Relaxed structures: P-3m1 CaCd2As2(0001) on R-3m TlSbTe2(0001)

2 cells of CaCd2As2(0001) on 2 of TlSbTe2(0001), with [11-20] along [11-20]; the film is strained by +1.2% and +1.2% in the plane and −0.7% along its normal. The learned potential PET-MAD placed the film on the substrate, for up to three pairs of terminations. DFT then relaxed up to 6 Å on each side of the interface, with the rest of the substrate held and the rest of the film rigid, and the same atoms of each slab alone.

The interface (16 As, 8 Ca, 16 Cd, 6 Sb, 12 Te and 6 Tl atoms), relaxed in r2SCAN+rVV10:
64
Lattice="-2.2243 3.8526 0 -6.6729 -3.8526 0 0 0 64" pbc="T T F"
Tl -4.423 0.004 6.805
Te -6.685 -1.289 8.706
Te -4.432 2.573 8.756
Sb -4.474 -2.582 10.315
Sb -2.278 1.248 10.644
Te -4.449 0 12.229
Te 0 0 12.229
Tl -6.673 -1.284 14.391
Tl -2.224 -1.284 14.391
Te -4.449 -2.568 16.553
Te -2.224 1.284 16.553
Sb -4.449 0 18.268
Sb 0 0 18.268
Te -6.673 -1.284 19.984
Te -2.224 -1.284 19.984
Tl -4.449 -2.568 22.146
Tl -2.224 1.284 22.146
Te -0.033 -0.014 24.27
Te -4.396 0.037 24.357
Sb -6.67 -1.278 25.938
Sb -2.206 -1.271 26.147
Te -4.572 -2.633 27.68
Te -2.094 1.367 27.819
Tl -4.473 -0.004 29.451
Cd -2.064 1.398 30.948
Cd -4.422 -2.535 31.338
As -2.115 -1.201 31.819
As -6.623 -1.236 31.971
Ca -4.328 0.091 33.645
Ca -6.64 -3.813 33.653
As -4.373 -2.503 35.296
As -2.15 1.349 35.316
Cd -6.594 -1.217 36.222
Cd -2.146 -1.217 36.222
Cd -4.368 -2.501 38.126
Cd -2.144 1.351 38.126
As -6.594 -1.217 39.052
As -2.145 -1.217 39.052
Ca -6.593 -3.786 40.727
Ca -4.369 0.067 40.727
As -4.368 -2.501 42.405
As -2.144 1.351 42.405
Cd -6.594 -1.217 43.329
Cd -2.146 -1.217 43.329
Cd -4.368 -2.501 45.232
Cd -2.144 1.351 45.232
As -6.594 -1.217 46.158
As -2.145 -1.217 46.158
Ca -6.593 -3.786 47.834
Ca -4.369 0.067 47.834
As -4.368 -2.501 49.512
As -2.144 1.351 49.512
Cd -6.594 -1.217 50.436
Cd -2.146 -1.217 50.436
Cd -4.368 -2.501 52.339
Cd -2.144 1.351 52.339
As -6.595 -1.216 53.238
As -2.146 -1.217 53.238
Ca -6.591 -3.781 54.905
Ca -4.366 0.071 54.905
As -4.372 -2.503 56.7
As -2.148 1.35 56.7
Cd -6.596 -1.219 57.242
Cd -2.147 -1.219 57.242

The strained slab of P-3m1 CaCd2As2(0001) alone (16 As, 8 Ca and 16 Cd atoms), relaxed in r2SCAN+rVV10:
40
Lattice="-2.2243 3.8526 0 -6.6729 -3.8526 0 0 0 40.32" pbc="T T F"
Cd -4.375 -2.497 7.198
Cd -2.15 1.357 7.199
As -6.601 -1.213 7.742
As -2.153 -1.212 7.743
Ca -6.599 -3.782 9.534
Ca -4.375 0.068 9.535
As -4.372 -2.497 11.203
As -2.147 1.355 11.203
Cd -6.594 -1.213 12.102
Cd -2.145 -1.213 12.102
Cd -4.368 -2.497 14.005
Cd -2.143 1.355 14.005
As -6.594 -1.213 14.931
As -2.145 -1.213 14.931
Ca -6.593 -3.782 16.606
Ca -4.368 0.071 16.606
As -4.368 -2.497 18.284
As -2.144 1.355 18.284
Cd -6.594 -1.213 19.208
Cd -2.145 -1.213 19.208
Cd -4.368 -2.497 21.111
Cd -2.143 1.355 21.111
As -6.594 -1.213 22.038
As -2.145 -1.213 22.038
Ca -6.593 -3.782 23.713
Ca -4.368 0.071 23.713
As -4.368 -2.497 25.391
As -2.144 1.355 25.391
Cd -6.594 -1.213 26.315
Cd -2.145 -1.213 26.315
Cd -4.368 -2.497 28.218
Cd -2.143 1.355 28.218
As -6.595 -1.213 29.117
As -2.146 -1.213 29.117
Ca -6.59 -3.778 30.784
Ca -4.366 0.075 30.784
As -4.372 -2.499 32.579
As -2.148 1.354 32.579
Cd -6.596 -1.215 33.121
Cd -2.147 -1.215 33.121
